CaIn2GeO6 (R-3)

This crystal was modelled from CaB2GeO6 (R-3; itself a constructed crystal) by replacing B by In.

Method
VASP relaxed the cell in r2SCAN, with PBE PAW potentials (O, Ca_sv, Ge_d, In_d), a 520 eV cutoff, Gaussian smearing of 0.02 eV. A copy was also relaxed with the hybrid HSE06 (VASP) and PBEsol (VASP).

Computing times, on virtual CPUs of a shared Intel Xeon server
Method | k-points | One run
r2SCAN (VASP) | 6×6×6 | 5.7 min on 1 CPU
PBEsol (VASP) | 6×6×6 | 2.3 min on 1 CPU
SCAN (VASP) | 6×6×6 | 7.6 min on 1 CPU
HSE06 (VASP) | 3×3×3 | 4.6 min on 16 CPUs
One run is the wall time to compute the 10-atom cell from scratch, at fixed geometry with those k-points, plus any analysis of its bands, orbitals and charges, which differs between methods. Semilocal runs correct the energies, forces and stresses of HSE06 (VASP) for a coarse k-mesh, and a single run's time leaves them out.

The HSE06 k-mesh is coarse, which can put its gap about 0.1 eV off.

Structure
The crystal is trigonal (R-3). Its primitive cell in extended XYZ format, in Å:
10
Lattice="5.3398 0 0 -2.6699 -4.6244 0 0 3.0829 -5.3889" pbc="T T T"
In 0 0 -3.156
In 2.67 -1.541 -2.233
O -0.96 -1.783 -3.752
O 3.629 0.241 -1.637
O 4.276 1.722 -3.752
O -1.606 -3.264 -1.637
O 2.024 0.06 -3.752
O 0.646 -1.602 -1.637
Ca 0 0 0
Ge 2.67 1.541 -2.694

Stability
At 0 K, PBEsol finds no imaginary vibration at the zone centre.

Properties
Property | Method and value
Band gap (eV) | r2SCAN gives 2.92, HSE06 gives 4.01, PBEsol gives 2.34
Formation energy (eV/atom) | r2SCAN gives −2.116, HSE06 gives −1.953, PBEsol gives −1.976
Volume per atom (Å³) | r2SCAN gives 13.31, HSE06 gives 13.28, PBEsol gives 13.25
Mean static permittivity | PBEsol gives 10.8
Bulk modulus (GPa) | r2SCAN gives 107, PBEsol gives 102
Harmonic-mean electron mass (m_e) | r2SCAN gives 0.334, HSE06 gives 0.338, PBEsol gives 0.316

In r2SCAN the gap is nearly direct; the valence edge is mainly O p; the conduction edge is mainly In s and O s. AK13 in the program VASP disagrees on the harmonic-mean electron mass, giving 0.467 m_e.